Relaxed structures from a DFT study of these cases:
- an O vacancy near the interface of amorphous Al2O3 on amorphous InGa3Zn2O8
- an O vacancy with added Cl near the interface of amorphous Al2O3 on amorphous InGa3Zn2O8

They can include metastable forms and reference structures, such as a clean host or a free molecule. Learned potentials proposed many of the starting structures, and made any amorphous part.

A periodic cell (Al52ClGa30In10O157Zn20, net moment 1 μB), relaxed in r2SCAN:
270
Lattice="11 0 0 0 11 0 0 0 25.3497" pbc="T T T"
O 7.869 9.38 0.204
Ga 8.327 3.92 0.292
O 0.278 9.91 0.279
In 2.506 3.906 0.464
Zn 7.552 0.319 0.679
Zn 3.613 0.671 0.705
O 5.585 7.194 0.688
Ga 9.582 9.094 0.931
Ga 5.531 5.245 0.965
Ga 3.432 7.355 1.009
O 8.952 5.486 1.128
O 5.817 3.21 1.21
O 3.676 5.479 1.158
O 1.511 7.736 1.195
In 10.994 6.197 1.278
O 8.996 2.837 1.629
O 3.008 2.286 1.68
Zn 10.937 2.857 1.743
O 3.296 10.071 1.705
O 0.365 0.978 1.785
Zn 1.436 9.713 1.907
O 8.981 10.56 2.114
O 6.275 0.359 2.166
O 0.821 4.456 2.314
O 9.857 7.795 2.321
Ga 6.047 2.099 2.622
O 6.011 5.524 2.792
Zn 8.292 6.397 2.772
O 3.93 7.81 2.783
O 7.25 8.011 3.052
Ga 10.266 0.367 3.179
Zn 8.732 3.658 3.328
Ga 5.624 7.298 3.346
Ga 3.852 9.845 3.433
Ga 2.835 2.012 3.463
In 7.29 10.023 3.463
O 0.369 9.821 3.59
O 0.941 6.707 3.84
O 4.654 2.546 3.862
O 7.283 2.461 3.941
Zn 4.782 4.582 3.905
Ga 10.701 8.063 3.96
O 2.87 0.332 4.102
Ga 1.279 4.803 4.08
O 10.004 1.899 4.248
O 8.729 5.255 4.311
Zn 2.781 7.134 4.329
O 5.421 9.757 4.377
O 1.76 2.943 4.579
O 3.111 5.217 4.677
O 8.702 10.7 4.893
O 2.95 8.912 5.03
Zn 1.6 10.347 5.101
Ga 8.315 1.533 5.212
O 5.17 7.225 5.165
Ga 5.494 2.458 5.565
O 5.911 4.268 5.613
O 10.031 7.996 5.635
O 0.523 4.694 5.821
Zn 10.717 2.893 5.856
Ga 4.624 8.858 5.965
O 6.656 1.137 6.089
In 7.821 4.998 6.231
Zn 4.814 5.848 6.396
O 8.768 2.866 6.504
In 2.44 3.865 6.548
Zn 10.749 6.324 6.579
O 4.048 2.435 6.732
In 9.138 9.592 6.69
O 0.534 10.306 6.652
O 4.54 10.455 6.977
O 7.092 9.171 7.165
O 0.95 2.418 7.419
O 1.369 7.048 7.411
Ga 6.321 10.817 7.373
O 9.209 5.751 7.513
O 6.324 6.029 7.637
Zn 1.594 0.573 7.665
Ga 0.865 8.737 7.705
O 3.669 5.088 7.754
O 4.219 8.053 7.771
O 8.839 0.244 8.116
Ga 4.461 1.93 8.448
O 10.148 8.825 8.448
In 8.048 2.223 8.489
O 6.137 1.167 8.691
Zn 2.906 6.724 8.655
In 6.191 7.841 8.735
Ga 3.871 9.793 8.66
O 2.028 9.568 8.813
O 3.158 0.751 8.882
Ga 5.446 4.837 8.928
O 7.128 4.007 9.026
Ga 0.364 2.698 9.184
Zn 8.78 5.114 9.255
O 9.666 3.247 9.571
O 5.492 9.702 9.613
O 4.526 3.289 9.68
O 0.205 0.895 9.803
O 1.626 3.928 9.751
Ga 9.557 10.959 9.836
Ga 9.532 7.915 9.89
O 4.884 6.302 9.967
O 7.783 7.421 9.975
Zn 1.871 0.019 10.29
O 10.016 6.234 10.448
Zn 6.321 0.227 10.537
O 2.107 6.963 10.542
O 8.201 1.046 10.617
Ga 3.068 3.31 10.785
O 9.789 9.472 11.005
In 0.79 5.41 11.07
O 2.957 9.786 11.254
O 2.449 1.7 11.48
Zn 7.831 6.387 11.646
In 9.177 2.678 11.687
Ga 4.416 6.344 11.749
Ga 2.163 8.286 11.848
O 5.287 0.921 12.037
O 8.002 4.476 11.976
O 3.441 4.678 12.004
O 0.121 3.558 12.062
O 6.062 6.851 12.449
Zn 3.623 0.119 12.467
Ga 1.066 1.472 12.74
Ga 9.834 9.071 12.839
O 10.25 1.162 12.887
O 3.49 7.503 12.939
O 8.491 7.79 13.021
O 0.618 8.342 12.984
O 0.97 5.722 13.194
Ga 6.109 1.77 13.381
O 5.686 3.581 13.541
Ga 6.72 8.215 13.548
O 1.926 10.981 13.492
O 7.906 2.261 13.607
Al 7.346 4.159 13.559
Al 0.662 4.104 13.723
Zn 3.84 4.037 13.754
O 6.596 10.016 13.8
O 1.653 2.69 13.966
Al 0.769 7.084 14.259
Cl 9.593 4.353 14.377
O 9.706 10.016 14.431
Ga 9.435 0.934 14.595
Al 3.757 7.541 14.75
O 7.347 5.547 14.753
O 4.167 5.71 14.976
O 5.529 1.335 15.14
O 5.743 7.615 15.114
O 3.424 9.321 15.117
Al 2.03 10.464 15.152
O 2.126 6.92 15.328
O 10.347 7.253 15.276
Al 6.492 10.821 15.332
O 3.352 3.435 15.612
O 1.016 4.356 15.632
Al 8.758 6.454 15.636
Al 5.8 5.8 15.671
O 10.531 2.022 15.816
Al 1.621 2.569 15.805
O 8.085 0.391 15.915
Al 2.607 5.223 15.886
Al 9.975 8.958 15.906
O 0.69 9.649 16.049
O 2.298 0.954 16.065
O 8.285 8.165 16.08
Al 4.841 2.666 16.196
O 5.825 4.121 16.492
O 5.789 9.791 16.545
Al 9.739 3.47 16.568
Al 6.617 8.194 16.771
Al 4.12 9.345 16.772
O 8.995 5.152 16.9
O 8.085 2.847 17.027
O 4.164 7.643 17.105
O 6.716 6.348 17.198
Al 7.322 4.444 17.393
Al 8.014 1.169 17.522
O 2.658 5.331 17.637
O 2.942 10.19 17.647
O 4.393 1.918 17.693
O 1.611 2.632 17.76
Al 1.189 9.621 17.786
Al 2.758 1.014 17.932
Al 2.959 7.002 18.203
O 10.284 9.115 18.153
O 10.368 3.46 18.252
O 1.485 7.959 18.263
O 6.606 0.577 18.363
Al 1.339 4.368 18.431
O 9.468 0.819 18.47
O 6.952 8.523 18.492
O 0.998 0.241 18.581
Al 0.026 1.812 18.576
O 0.197 5.718 18.563
Al 9.543 5.07 18.998
Al 7.331 6.828 18.974
Al 10.843 7.434 18.979
O 7.608 4.771 19.11
O 9.083 6.858 19.102
Al 5.218 1.539 19.255
Al 6.452 10.019 19.448
Al 9.554 10.26 19.37
O 4.775 9.326 19.627
O 3.438 0.939 19.695
O 3.53 6.793 19.833
O 1.981 4.267 20.131
O 6.026 6.404 20.099
O 6.074 2.86 20.183
O 8.061 10.137 20.245
O 0.583 1.922 20.266
Al 1.11 0.165 20.492
O 5.736 0.417 20.629
Al 6.221 4.657 20.561
Al 4.99 7.822 20.644
O 2.19 9.738 20.599
O 9.903 4.721 20.701
O 0.281 7.466 20.705
Al 3.881 10.465 20.694
O 10.55 10.352 20.786
Al 3.042 5.509 20.904
Al 1.411 3.027 21.297
O 4.461 4.578 21.41
O 6.38 8.603 21.514
Al 6.685 1.702 21.575
Al 0.147 5.824 21.606
Al 1.818 8.169 21.562
O 3.689 8.227 21.897
Al 7.693 9.624 21.917
O 8.363 2.381 21.959
O 7.278 4.897 22.043
O 1.896 6.265 22.003
Al 8.949 4.235 22.133
O 1.107 0.435 22.283
O 2.785 2.454 22.291
O 0.511 3.989 22.431
O 3.989 10.929 22.506
Al 10.71 10.224 22.616
Al 4.231 3.388 22.701
O 9.186 9.088 22.739
O 7.103 0.139 22.783
O 9.844 5.99 22.832
O 5.721 2.468 22.875
O 0.899 8.858 23.045
Al 2.575 0.826 23.077
Al 6.646 5.787 23.449
O 5.068 6.393 23.379
Al 4.283 7.913 23.501
Al 5.456 10.815 23.538
Al 8.755 1.728 23.577
Al 9.319 7.488 23.564
O 10.072 0.565 23.908
O 9.333 3.606 23.94
O 7.643 7.137 24.028
Al 0.104 3.974 24.11
O 5.47 9.142 24.122
O 4.111 3.502 24.456
O 2.952 8.025 24.64
O 2.165 0.557 24.726
Al 5.761 2.596 24.788
O 6.708 4.611 24.828
Al 1.126 8.405 24.793
O 5.178 0.866 24.922
O 7.582 1.949 24.893
O 0.96 5.194 25.009
O 10.344 7.714 24.991
O 0.592 2.616 25.121
Al 6.651 8.212 25.074
Al 0.469 0.765 25.275

A periodic cell (Al52ClGa30In10O157Zn20, net moment 1 μB), relaxed in r2SCAN:
270
Lattice="11 0 0 0 11 0 0 0 25.3497" pbc="T T T"
Ga 8.352 3.921 0.241
O 7.869 9.39 0.2
O 0.272 9.908 0.272
In 2.497 3.907 0.457
Zn 7.581 0.344 0.732
Zn 3.597 0.675 0.697
O 5.578 7.194 0.675
Ga 9.577 9.092 0.927
Ga 5.528 5.239 0.964
Ga 3.429 7.351 1.003
O 8.943 5.48 1.144
O 5.788 3.203 1.209
O 3.672 5.476 1.154
O 1.507 7.732 1.189
In 10.983 6.193 1.273
O 8.969 2.832 1.608
O 2.988 2.287 1.673
Zn 10.912 2.854 1.721
O 3.289 10.075 1.698
O 0.348 0.975 1.77
Zn 1.43 9.716 1.898
O 8.973 10.56 2.12
O 6.264 0.358 2.176
O 0.802 4.447 2.311
O 9.85 7.8 2.319
Ga 6.032 2.102 2.622
O 6 5.525 2.79
Zn 8.285 6.407 2.768
O 3.922 7.812 2.777
O 7.237 8.015 3.047
Ga 10.265 0.37 3.175
Zn 8.704 3.681 3.289
Ga 5.614 7.298 3.345
Ga 3.843 9.845 3.426
Ga 2.821 2.014 3.457
In 7.278 10.021 3.476
O 0.364 9.823 3.583
O 0.929 6.704 3.831
O 4.639 2.549 3.859
O 7.274 2.473 3.932
Zn 4.767 4.584 3.899
Ga 10.694 8.065 3.955
O 2.861 0.333 4.095
Ga 1.263 4.8 4.073
O 9.998 1.897 4.243
O 8.718 5.258 4.306
Zn 2.768 7.133 4.319
O 5.407 9.755 4.378
O 1.748 2.941 4.579
O 3.097 5.216 4.67
O 8.691 10.705 4.895
O 2.936 8.91 5.022
Zn 1.591 10.349 5.095
Ga 8.306 1.544 5.198
O 5.157 7.225 5.162
Ga 5.479 2.462 5.562
O 5.9 4.27 5.609
O 10.026 8.003 5.631
Zn 10.71 2.892 5.847
O 0.512 4.695 5.817
Ga 4.605 8.857 5.961
O 6.644 1.14 6.074
In 7.814 4.997 6.223
Zn 4.807 5.848 6.393
O 8.759 2.869 6.498
In 2.429 3.869 6.543
Zn 10.74 6.328 6.573
O 0.53 10.31 6.649
O 4.036 2.437 6.731
In 9.134 9.601 6.689
O 4.526 10.456 6.972
O 7.087 9.179 7.162
O 0.942 2.421 7.415
O 1.362 7.05 7.404
Ga 6.307 10.822 7.356
O 9.2 5.755 7.506
O 6.318 6.032 7.632
Zn 1.594 0.578 7.655
Ga 0.86 8.74 7.699
O 3.66 5.089 7.751
O 4.21 8.056 7.768
O 8.843 0.251 8.115
Ga 4.455 1.933 8.445
O 10.143 8.826 8.443
In 8.042 2.224 8.483
Zn 2.898 6.726 8.65
O 6.131 1.167 8.68
In 6.186 7.846 8.728
Ga 3.864 9.796 8.659
O 2.021 9.57 8.81
O 3.152 0.754 8.879
Ga 5.441 4.841 8.923
O 7.122 4.008 9.022
Ga 0.357 2.702 9.179
Zn 8.773 5.116 9.247
O 9.659 3.251 9.567
O 5.482 9.701 9.612
O 4.522 3.293 9.676
O 1.618 3.933 9.746
O 0.199 0.903 9.811
Ga 9.551 10.965 9.836
Ga 9.525 7.92 9.885
O 4.878 6.306 9.961
O 7.775 7.429 9.971
Zn 1.863 0.022 10.284
O 10.005 6.237 10.445
Zn 6.315 0.227 10.529
O 2.096 6.966 10.535
O 8.193 1.05 10.614
Ga 3.062 3.317 10.779
O 9.785 9.476 11.001
In 0.78 5.414 11.065
O 2.951 9.79 11.248
O 2.446 1.707 11.476
Zn 7.83 6.392 11.64
In 9.17 2.682 11.682
Ga 4.415 6.347 11.742
Ga 2.158 8.289 11.839
O 5.283 0.926 12.028
O 7.998 4.481 11.972
O 3.436 4.684 11.998
O 0.116 3.561 12.059
O 6.061 6.854 12.444
Zn 3.617 0.127 12.457
Ga 1.06 1.48 12.731
Ga 9.831 9.076 12.836
O 10.244 1.166 12.883
O 3.486 7.507 12.929
O 8.49 7.793 13.019
O 0.616 8.347 12.98
O 0.965 5.726 13.189
Ga 6.105 1.776 13.371
O 5.68 3.586 13.538
Ga 6.719 8.22 13.541
O 1.921 10.989 13.483
O 7.901 2.268 13.602
Al 7.341 4.165 13.554
Zn 3.835 4.042 13.747
Al 0.657 4.109 13.72
O 6.596 10.021 13.791
O 1.647 2.694 13.963
Al 0.767 7.088 14.255
Cl 9.589 4.357 14.374
O 9.703 10.02 14.429
Ga 9.433 0.938 14.591
O 7.343 5.553 14.748
Al 3.754 7.545 14.736
O 4.165 5.716 14.97
O 5.526 1.34 15.131
O 5.738 7.622 15.107
O 3.42 9.325 15.108
Al 2.026 10.47 15.141
O 2.125 6.925 15.322
O 10.346 7.257 15.274
Al 6.489 10.827 15.322
O 3.349 3.44 15.606
O 1.014 4.361 15.63
Al 8.755 6.459 15.629
Al 5.797 5.808 15.666
O 10.525 2.027 15.814
Al 1.617 2.574 15.799
O 8.081 0.397 15.91
Al 2.605 5.229 15.881
Al 9.973 8.962 15.905
O 0.69 9.653 16.041
O 2.294 0.957 16.059
O 8.281 8.169 16.075
Al 4.84 2.673 16.185
O 5.822 4.128 16.488
O 5.787 9.8 16.536
Al 9.732 3.476 16.567
Al 6.612 8.202 16.765
Al 4.118 9.35 16.759
O 8.989 5.157 16.894
O 8.079 2.852 17.03
O 4.17 7.652 17.107
O 6.711 6.358 17.194
Al 7.318 4.452 17.39
Al 8.012 1.172 17.516
O 2.659 5.337 17.633
O 2.943 10.193 17.642
O 4.389 1.919 17.678
O 1.61 2.635 17.757
Al 1.191 9.623 17.776
Al 2.758 1.015 17.922
O 10.284 9.116 18.138
O 10.361 3.46 18.25
Al 2.963 7.008 18.198
O 1.486 7.959 18.247
O 6.604 0.581 18.362
Al 1.34 4.371 18.426
O 9.466 0.819 18.464
O 6.953 8.535 18.486
O 0.998 0.243 18.576
Al 0.025 1.815 18.571
O 0.194 5.714 18.564
Al 9.54 5.068 19.012
Al 7.336 6.839 18.964
Al 10.847 7.432 18.968
O 7.601 4.788 19.107
O 9.086 6.862 19.102
Al 5.212 1.537 19.238
Al 6.46 10.029 19.45
Al 9.56 10.258 19.357
O 4.784 9.347 19.634
O 3.458 0.933 19.687
O 3.534 6.803 19.83
O 6.054 2.897 20.139
O 1.982 4.269 20.126
O 6.034 6.434 20.101
O 8.071 10.131 20.239
O 0.584 1.923 20.262
Al 1.103 0.167 20.488
O 5.777 0.449 20.645
Al 6.218 4.69 20.553
Al 4.989 7.837 20.646
O 2.183 9.739 20.587
O 9.891 4.7 20.71
O 0.294 7.469 20.686
Al 3.866 10.459 20.698
O 10.55 10.348 20.777
Al 3.041 5.514 20.897
Al 1.401 3.036 21.296
O 4.46 4.585 21.403
Al 6.66 1.796 21.506
O 6.367 8.637 21.523
Al 0.145 5.827 21.598
Al 1.819 8.164 21.555
O 3.688 8.248 21.893
Al 7.716 9.605 21.903
O 8.339 2.359 21.969
O 7.269 4.888 22.04
O 1.901 6.272 21.995
Al 8.945 4.217 22.165
O 1.111 0.426 22.278
O 2.781 2.453 22.279
O 0.518 4.004 22.432
O 3.999 10.938 22.498
Al 10.721 10.204 22.606
Al 4.22 3.394 22.694
O 9.196 9.072 22.721
O 7.191 0.135 22.842
O 9.85 6.039 22.791
O 5.709 2.46 22.857
O 0.906 8.849 23.04
Al 2.576 0.83 23.073
Al 6.644 5.783 23.45
O 5.074 6.408 23.351
Al 8.544 1.406 23.481
Al 4.285 7.924 23.497
Al 5.463 10.827 23.537
Al 9.317 7.489 23.565
O 10.034 0.5 23.873
O 9.316 3.744 23.945
O 7.641 7.135 24.032
Al 0.08 3.974 24.105
O 5.475 9.154 24.116
O 4.103 3.506 24.445
O 2.953 8.027 24.635
O 2.15 0.558 24.717
Al 5.755 2.607 24.789
O 6.687 4.599 24.826
Al 1.124 8.399 24.79
O 5.159 0.88 24.908
O 7.574 1.928 24.876
O 0.957 5.184 25.011
O 10.34 7.713 24.992
O 0.557 2.602 25.102
Al 6.652 8.218 25.074
Al 0.445 0.761 25.256

A periodic cell (Al52ClGa30In10O157Zn20, charge +1), relaxed in r2SCAN:
270
Lattice="11 0 0 0 11 0 0 0 25.3497" pbc="T T T"
Ga 8.352 3.907 0.246
O 7.863 9.382 0.22
O 0.269 9.904 0.283
In 2.504 3.905 0.446
Zn 7.559 0.331 0.727
Zn 3.595 0.679 0.691
O 5.594 7.194 0.719
Ga 9.575 9.088 0.934
Ga 5.533 5.237 0.966
Ga 3.421 7.34 1.011
O 5.79 3.197 1.216
O 3.675 5.469 1.169
O 8.934 5.465 1.17
O 1.5 7.724 1.202
In 10.97 6.188 1.266
O 8.967 2.824 1.625
O 2.984 2.291 1.679
Zn 10.913 2.863 1.711
O 3.284 10.094 1.717
O 0.351 0.982 1.766
Zn 1.433 9.705 1.897
O 8.967 10.552 2.139
O 6.262 0.354 2.19
O 0.778 4.457 2.335
O 9.848 7.793 2.332
Ga 6.032 2.098 2.627
O 6.001 5.515 2.802
Zn 8.285 6.403 2.786
O 3.913 7.818 2.783
O 7.241 8.004 3.099
Ga 10.273 0.375 3.157
Zn 8.683 3.691 3.285
Ga 5.606 7.292 3.331
Ga 3.841 9.858 3.439
Ga 2.815 2.016 3.459
In 7.274 10.015 3.482
O 0.36 9.825 3.585
O 4.637 2.55 3.865
Zn 4.758 4.582 3.895
O 0.931 6.71 3.878
O 7.267 2.467 3.951
Ga 10.695 8.069 3.962
O 2.86 0.344 4.119
Ga 1.256 4.808 4.087
O 10.002 1.864 4.264
O 8.716 5.247 4.329
Zn 2.777 7.135 4.331
O 5.402 9.773 4.398
O 1.744 2.939 4.59
O 3.096 5.208 4.684
O 8.653 10.693 4.931
O 2.925 8.919 5.034
Zn 1.579 10.356 5.091
Ga 8.31 1.536 5.206
O 5.129 7.232 5.155
Ga 5.487 2.468 5.558
O 5.901 4.274 5.619
O 10.031 8.01 5.644
Zn 10.722 2.88 5.842
O 0.518 4.686 5.839
Ga 4.592 8.862 5.965
O 6.651 1.165 6.113
In 7.81 4.984 6.242
Zn 4.801 5.853 6.387
O 8.776 2.856 6.508
In 2.436 3.86 6.538
Zn 10.736 6.324 6.573
O 0.519 10.319 6.645
O 4.047 2.441 6.737
In 9.127 9.596 6.699
O 4.521 10.457 6.985
O 7.088 9.184 7.189
O 0.949 2.408 7.428
O 1.356 7.056 7.402
Ga 6.299 10.822 7.359
O 9.197 5.752 7.512
O 6.307 6.044 7.632
Zn 1.596 0.564 7.669
O 3.653 5.09 7.746
Ga 0.856 8.745 7.685
O 4.201 8.06 7.78
O 8.855 0.248 8.125
Ga 4.464 1.933 8.448
O 10.146 8.834 8.445
In 8.041 2.209 8.48
Zn 2.889 6.726 8.646
O 6.132 1.157 8.698
In 6.176 7.846 8.739
Ga 3.86 9.798 8.672
O 2.01 9.6 8.786
O 3.156 0.764 8.888
Ga 5.434 4.843 8.91
O 7.117 4 8.964
Ga 0.351 2.698 9.184
Zn 8.772 5.105 9.254
O 9.65 3.238 9.569
O 5.475 9.696 9.629
O 4.522 3.299 9.672
O 1.609 3.933 9.742
O 0.196 0.904 9.821
Ga 9.555 10.962 9.844
Ga 9.533 7.918 9.882
O 4.877 6.298 9.962
O 7.782 7.437 9.959
Zn 1.866 0.036 10.292
O 10.017 6.235 10.425
Zn 6.311 0.221 10.542
O 2.071 6.974 10.515
O 8.195 1.042 10.615
Ga 3.059 3.321 10.771
O 9.79 9.476 11
In 0.782 5.41 11.072
O 2.944 9.785 11.234
O 2.437 1.715 11.465
Zn 7.834 6.413 11.634
In 9.158 2.677 11.7
Ga 4.423 6.34 11.746
Ga 2.156 8.282 11.832
O 8 4.505 11.93
O 5.262 0.928 12.017
O 3.409 4.693 11.984
O 0.113 3.547 12.058
O 6.064 6.863 12.433
Zn 3.61 0.115 12.459
Ga 1.057 1.502 12.73
Ga 9.837 9.075 12.844
O 10.241 1.163 12.901
O 3.484 7.502 12.915
O 8.493 7.801 13.003
O 0.616 8.343 12.968
O 0.947 5.726 13.182
Ga 6.079 1.811 13.344
O 7.863 2.317 13.529
O 5.648 3.621 13.485
Al 7.317 4.189 13.507
Ga 6.723 8.224 13.54
O 1.912 10.998 13.47
Zn 3.804 4.05 13.744
Al 0.646 4.113 13.73
O 6.606 10.027 13.765
O 1.661 2.71 13.957
Al 0.762 7.09 14.252
Cl 9.576 4.33 14.364
O 9.725 10 14.446
Ga 9.493 0.898 14.626
O 7.343 5.564 14.717
Al 3.755 7.548 14.73
O 4.163 5.72 14.96
O 5.529 1.356 15.104
O 5.736 7.626 15.092
O 3.428 9.334 15.084
Al 2.033 10.475 15.13
O 2.125 6.93 15.31
O 10.347 7.25 15.276
Al 6.497 10.841 15.292
O 3.35 3.449 15.607
O 1.011 4.366 15.625
Al 5.801 5.808 15.65
Al 8.75 6.458 15.622
O 10.548 2.022 15.819
Al 1.628 2.579 15.802
O 8.088 0.418 15.884
Al 2.604 5.237 15.882
Al 9.988 8.946 15.945
O 2.306 0.962 16.047
O 0.71 9.65 16.032
O 8.28 8.169 16.062
Al 4.843 2.678 16.178
O 5.834 4.128 16.462
O 5.798 9.811 16.509
Al 9.738 3.477 16.564
Al 4.129 9.361 16.736
Al 6.614 8.207 16.752
O 8.99 5.155 16.878
O 8.086 2.852 17.025
O 4.169 7.663 17.09
O 6.713 6.358 17.177
Al 7.322 4.451 17.38
Al 8.018 1.173 17.507
O 2.661 5.345 17.631
O 2.961 10.198 17.632
O 4.4 1.923 17.67
O 1.618 2.636 17.753
Al 1.212 9.627 17.766
Al 2.769 1.019 17.919
O 10.275 9.112 18.094
O 10.365 3.457 18.247
Al 2.972 7.017 18.196
O 1.489 7.964 18.245
O 6.609 0.582 18.35
Al 1.348 4.372 18.428
O 9.47 0.81 18.453
O 6.951 8.538 18.471
O 1.007 0.24 18.569
Al 0.03 1.811 18.568
O 0.196 5.71 18.561
Al 9.541 5.067 19.012
Al 7.338 6.841 18.952
Al 10.852 7.428 18.96
O 7.604 4.793 19.097
O 9.09 6.865 19.089
Al 5.22 1.545 19.234
Al 9.558 10.245 19.343
Al 6.465 10.037 19.431
O 4.798 9.348 19.645
O 3.471 0.938 19.68
O 3.539 6.805 19.827
O 6.057 2.905 20.139
O 1.988 4.267 20.125
O 6.04 6.438 20.096
O 8.07 10.111 20.233
O 0.589 1.917 20.258
Al 1.104 0.16 20.483
O 5.79 0.456 20.64
Al 6.222 4.697 20.553
O 2.196 9.74 20.589
O 9.889 4.703 20.71
O 0.297 7.471 20.679
Al 4.995 7.838 20.654
Al 3.876 10.468 20.695
O 10.553 10.333 20.762
Al 3.043 5.516 20.895
Al 1.402 3.033 21.294
O 4.465 4.595 21.413
Al 6.662 1.806 21.505
Al 0.144 5.831 21.593
Al 1.823 8.161 21.554
O 6.364 8.618 21.559
O 3.689 8.229 21.901
Al 7.714 9.596 21.901
O 8.341 2.357 21.978
O 7.271 4.889 22.044
O 1.898 6.268 21.992
Al 8.949 4.217 22.171
O 1.108 0.419 22.274
O 2.781 2.45 22.279
O 0.513 3.997 22.43
O 4.005 10.936 22.497
Al 10.721 10.195 22.598
Al 4.221 3.393 22.694
O 9.197 9.069 22.721
O 7.194 0.123 22.849
O 9.855 6.04 22.793
O 5.711 2.46 22.861
O 0.906 8.843 23.043
Al 2.575 0.823 23.067
O 5.074 6.401 23.405
Al 8.539 1.387 23.481
Al 6.647 5.778 23.458
Al 4.282 7.919 23.506
Al 5.465 10.817 23.541
Al 9.316 7.487 23.566
O 10.037 0.493 23.875
O 9.317 3.758 23.957
O 7.645 7.128 24.046
Al 0.081 3.974 24.104
O 5.467 9.149 24.137
O 4.105 3.498 24.448
O 2.15 0.554 24.715
O 2.951 8.024 24.65
Al 5.759 2.604 24.789
O 6.689 4.591 24.835
Al 1.121 8.395 24.793
O 5.17 0.873 24.916
O 7.581 1.924 24.882
O 0.96 5.179 25.019
O 10.335 7.709 25
O 0.559 2.603 25.104
Al 6.648 8.208 25.082
Al 0.443 0.758 25.248
